Relaxed structures: Fm-3m CaF2(111) on I41/amd HfSiO4(100)

6 cells of CaF2(111) on 2 of HfSiO4(100), with [1-21] along [010]; the film is strained by +3.6% and −1.4% in the plane and −0.9% along its normal. The learned potential PET-MAD placed the film on the substrate, for up to three pairs of terminations. DFT then relaxed up to 6 Å on each side of the interface, with the rest of the substrate held and the rest of the film rigid, and the same atoms of each slab alone.

The interface (36 Ca, 72 F, 24 Hf, 96 O and 24 Si atoms), relaxed in r2SCAN+rVV10:
252
Lattice="0 6.557 0 -11.925 0 0 0 0 50.4" pbc="T T F"
O -6.214 0.001 6.638
O -0.252 0.001 6.638
O -7.203 3.277 6.639
O -1.241 3.277 6.639
O -8.563 1.182 7.692
O -2.6 1.182 7.692
O -10.816 2.094 7.69
O -4.853 2.094 7.69
Si -5.999 3.277 7.695
Si -0.037 3.277 7.695
O -10.817 4.462 7.689
O -4.854 4.462 7.689
O -8.564 5.371 7.69
O -2.601 5.371 7.69
Si -7.418 6.555 7.695
Si -1.455 6.555 7.695
Hf -8.875 3.277 7.872
Hf -2.912 3.277 7.872
Hf -10.506 6.556 7.872
Hf -4.543 6.556 7.872
O -6.978 3.279 9.044
O -1.015 3.279 9.044
O -6.438 6.555 9.044
O -0.475 6.555 9.044
O -9.338 3.279 9.891
O -3.375 3.279 9.891
O -10.043 6.555 9.892
O -4.08 6.555 9.892
Hf -5.984 0 11.095
Hf -0.022 0 11.095
O -7.882 1.214 11.107
O -1.919 1.214 11.107
O -11.498 2.063 11.108
O -5.535 2.063 11.108
Si -10.425 3.277 11.104
Hf -7.432 3.279 11.095
Si -4.463 3.277 11.104
Hf -1.469 3.279 11.095
O -11.497 4.492 11.108
O -5.534 4.492 11.108
O -7.881 5.342 11.107
O -1.919 5.342 11.107
Si -8.953 6.556 11.104
Si -2.991 6.556 11.104
O -10.021 0 12.319
O -4.058 0 12.319
O -9.358 3.279 12.319
O -3.395 3.279 12.319
O -6.376 0 13.171
O -0.414 0 13.171
O -7.039 3.279 13.171
O -1.077 3.279 13.171
Hf -10.434 0 14.384
Si -7.453 0 14.384
Hf -4.472 0 14.384
Si -1.491 0 14.384
O -8.53 1.213 14.384
O -2.567 1.213 14.384
O -10.848 2.065 14.384
O -4.886 2.065 14.384
Hf -8.944 3.279 14.384
Si -5.963 3.279 14.384
Hf -2.981 3.279 14.384
Si 0 3.279 14.384
O -10.848 4.492 14.384
O -4.886 4.492 14.384
O -8.53 5.344 14.384
O -2.567 5.344 14.384
O -6.376 0 15.597
O -0.414 0 15.597
O -7.039 3.279 15.597
O -1.077 3.279 15.597
O -10.021 0 16.449
O -4.058 0 16.449
O -9.358 3.279 16.449
O -3.395 3.279 16.449
Si -8.944 0 17.663
Hf -5.963 0 17.663
Si -2.981 0 17.663
Hf 0 0 17.663
O -7.867 1.213 17.663
O -1.904 1.213 17.663
O -11.511 2.065 17.663
O -5.549 2.065 17.663
Si -10.434 3.279 17.663
Hf -7.453 3.279 17.663
Si -4.472 3.279 17.663
Hf -1.491 3.279 17.663
O -11.511 4.492 17.663
O -5.549 4.492 17.663
O -7.867 5.344 17.663
O -1.904 5.344 17.663
O -10.021 0 18.876
O -4.058 0 18.876
O -9.358 3.279 18.876
O -3.395 3.279 18.876
O -6.376 0 19.728
O -0.414 0 19.728
O -7.039 3.279 19.728
O -1.077 3.279 19.728
Si -7.446 -0.001 20.948
Si -1.484 0.001 20.944
O -8.521 1.215 20.947
O -2.56 1.214 20.942
O -10.851 2.067 20.942
O -4.89 2.062 20.941
Hf -8.951 3.28 20.937
Si -5.958 3.278 20.931
Hf -2.986 3.278 20.946
Si -0.002 3.28 20.94
O -10.853 4.494 20.942
O -4.887 4.491 20.936
O -8.524 5.344 20.943
O -2.558 5.343 20.944
Hf -4.464 6.555 20.95
Hf -10.425 0.002 20.951
O -7.041 3.28 22.138
O -0.409 0.005 22.159
O -1.079 3.281 22.153
O -6.378 6.548 22.17
O -9.989 0.009 23.022
O -9.372 3.294 23.013
O -3.406 3.271 23.015
O -4.038 6.552 23.005
Hf -11.882 0.016 24.218
O -11.511 2.082 24.21
O -5.551 2.054 24.231
Hf -7.487 3.275 24.159
Hf -1.525 3.278 24.196
O -11.516 4.508 24.244
O -5.54 4.487 24.196
Hf -5.933 6.545 24.237
Si -8.96 0.021 24.29
O -7.848 1.212 24.276
O -1.924 1.215 24.259
Si -10.429 3.299 24.259
Si -4.461 3.265 24.265
O -7.89 5.343 24.302
O -1.904 5.339 24.267
Si -2.997 6.545 24.26
O -10.019 0.049 25.5
O -9.396 3.264 25.494
O -3.411 3.266 25.487
O -4.078 6.541 25.456
F -6.915 3.375 26.1
F -0.517 0.091 26.178
F -0.923 3.175 26.204
F -6.498 6.425 26.302
Ca -8.528 4.883 27.31
Ca -2.61 1.822 27.368
Ca -10.417 1.885 27.383
Ca -4.51 5.343 27.472
Ca -0.865 4.97 27.587
Ca -6.787 1.817 27.667
F -2.555 6.293 27.922
F -8.631 0.467 27.981
F -10.726 4.258 27.969
F -4.738 1.094 28.114
F -8.604 2.909 28.246
F -2.805 3.867 28.194
F -0.534 1.535 28.279
F -6.34 4.254 28.264
F -8.591 5.163 29.744
F -10.49 1.857 29.778
F -2.67 1.886 29.842
F -0.64 5.197 29.76
F -4.551 5.281 29.781
F -6.621 1.845 29.868
Ca -8.615 0.785 30.546
Ca -0.654 0.863 30.511
Ca -10.517 4.064 30.495
Ca -6.627 4.104 30.54
Ca -4.574 0.841 30.563
Ca -2.657 4.095 30.558
F -8.583 3.008 31.329
F -0.615 3.034 31.279
F -4.634 3.051 31.298
F -10.58 6.258 31.289
F -6.606 6.265 31.31
F -2.597 6.281 31.333
F -8.585 0.771 32.861
F -4.61 0.771 32.861
F -0.635 0.771 32.861
F -10.572 4.05 32.861
F -6.597 4.05 32.861
F -2.622 4.05 32.861
Ca -8.585 2.972 33.63
Ca -4.61 2.972 33.63
Ca -0.635 2.972 33.63
Ca -10.572 6.25 33.63
Ca -6.597 6.25 33.63
Ca -2.622 6.25 33.63
F -10.572 1.893 34.399
F -6.597 1.893 34.399
F -2.622 1.893 34.399
F -8.585 5.172 34.399
F -4.61 5.172 34.399
F -0.635 5.172 34.399
F -8.585 2.957 35.966
F -4.61 2.957 35.966
F -0.635 2.957 35.966
F -10.572 6.236 35.966
F -6.597 6.236 35.966
F -2.622 6.236 35.966
Ca -10.572 1.879 36.735
Ca -6.597 1.879 36.735
Ca -2.622 1.879 36.735
Ca -8.585 5.157 36.735
Ca -4.61 5.157 36.735
Ca -0.635 5.157 36.735
F -8.585 0.8 37.505
F -4.61 0.8 37.505
F -0.635 0.8 37.505
F -10.572 4.079 37.505
F -6.597 4.079 37.505
F -2.622 4.079 37.505
F -10.571 1.832 39.073
F -6.596 1.832 39.073
F -2.621 1.832 39.073
F -8.583 5.11 39.073
F -4.608 5.11 39.073
F -0.633 5.11 39.073
Ca -8.586 0.748 39.845
Ca -4.611 0.748 39.845
Ca -0.636 0.748 39.845
Ca -10.574 4.027 39.845
Ca -6.599 4.027 39.845
Ca -2.624 4.027 39.845
F -8.582 2.943 40.616
F -4.607 2.943 40.616
F -0.632 2.943 40.616
F -10.569 6.222 40.616
F -6.595 6.222 40.616
F -2.619 6.222 40.616
F -8.581 0.698 42.157
F -4.606 0.698 42.157
F -0.631 0.698 42.157
F -10.569 3.976 42.157
F -6.594 3.976 42.157
F -2.619 3.976 42.157
Ca -8.583 2.895 42.934
Ca -4.608 2.895 42.934
Ca -0.633 2.895 42.934
Ca -10.571 6.173 42.934
Ca -6.596 6.173 42.934
Ca -2.62 6.173 42.934
F -10.567 1.797 43.725
F -6.592 1.797 43.725
F -2.617 1.797 43.725
F -8.579 5.075 43.725
F -4.604 5.075 43.725
F -0.629 5.075 43.725

The strained slab of Fm-3m CaF2(111) alone (36 Ca and 72 F atoms), relaxed in r2SCAN+rVV10:
108
Lattice="0 6.557 0 -11.925 0 0 0 0 30.24" pbc="T T F"
F -8.586 3.052 6.603
F -4.61 3.053 6.601
F -0.635 3.052 6.601
F -10.574 6.33 6.598
F -6.599 6.331 6.603
F -2.624 6.331 6.603
Ca -10.574 1.95 7.378
Ca -6.598 1.951 7.379
Ca -2.624 1.952 7.378
Ca -8.586 5.229 7.379
Ca -4.61 5.23 7.378
Ca -0.634 5.229 7.379
F -8.586 0.87 8.152
F -4.612 0.871 8.153
F -0.638 0.87 8.152
F -10.573 4.148 8.153
F -6.599 4.15 8.152
F -2.623 4.15 8.152
F -10.575 1.907 9.693
F -6.6 1.907 9.694
F -2.624 1.907 9.694
F -8.586 5.185 9.694
F -4.611 5.186 9.693
F -0.636 5.186 9.694
Ca -8.588 0.822 10.467
Ca -4.613 0.822 10.467
Ca -0.638 0.822 10.467
Ca -10.575 4.101 10.467
Ca -6.6 4.101 10.467
Ca -2.625 4.101 10.467
F -8.588 3.016 11.235
F -4.613 3.016 11.235
F -0.637 3.016 11.235
F -10.575 6.294 11.235
F -6.6 6.295 11.235
F -2.625 6.295 11.235
F -8.588 0.772 12.799
F -4.613 0.772 12.799
F -0.638 0.772 12.799
F -10.575 4.051 12.799
F -6.601 4.051 12.799
F -2.626 4.051 12.799
Ca -8.588 2.973 13.568
Ca -4.613 2.973 13.568
Ca -0.638 2.973 13.568
Ca -10.576 6.251 13.568
Ca -6.601 6.251 13.568
Ca -2.626 6.251 13.568
F -10.575 1.895 14.338
F -6.601 1.895 14.338
F -2.626 1.895 14.338
F -8.588 5.173 14.338
F -4.613 5.173 14.338
F -0.638 5.173 14.338
F -8.588 2.958 15.904
F -4.613 2.958 15.904
F -0.638 2.958 15.904
F -10.575 6.237 15.904
F -6.601 6.237 15.904
F -2.626 6.237 15.904
Ca -10.576 1.88 16.673
Ca -6.601 1.88 16.673
Ca -2.626 1.88 16.673
Ca -8.588 5.159 16.673
Ca -4.613 5.159 16.673
Ca -0.638 5.159 16.673
F -8.588 0.802 17.443
F -4.613 0.802 17.443
F -0.638 0.802 17.443
F -10.575 4.08 17.443
F -6.601 4.08 17.443
F -2.626 4.08 17.443
F -10.574 1.833 19.011
F -6.599 1.833 19.011
F -2.624 1.833 19.011
F -8.587 5.111 19.011
F -4.612 5.111 19.011
F -0.637 5.111 19.011
Ca -8.59 0.749 19.783
Ca -4.615 0.749 19.783
Ca -0.64 0.749 19.783
Ca -10.577 4.028 19.783
Ca -6.602 4.028 19.783
Ca -2.627 4.028 19.783
F -8.585 2.944 20.555
F -4.61 2.944 20.555
F -0.635 2.944 20.555
F -10.573 6.223 20.555
F -6.598 6.223 20.555
F -2.623 6.223 20.555
F -8.585 0.699 22.095
F -4.609 0.699 22.095
F -0.634 0.699 22.095
F -10.572 3.977 22.095
F -6.597 3.977 22.095
F -2.622 3.977 22.095
Ca -8.586 2.896 22.873
Ca -4.612 2.896 22.873
Ca -0.636 2.896 22.873
Ca -10.574 6.175 22.873
Ca -6.599 6.175 22.873
Ca -2.624 6.175 22.873
F -10.57 1.798 23.664
F -6.595 1.798 23.664
F -2.62 1.798 23.664
F -8.583 5.076 23.664
F -4.608 5.076 23.664
F -0.633 5.076 23.664
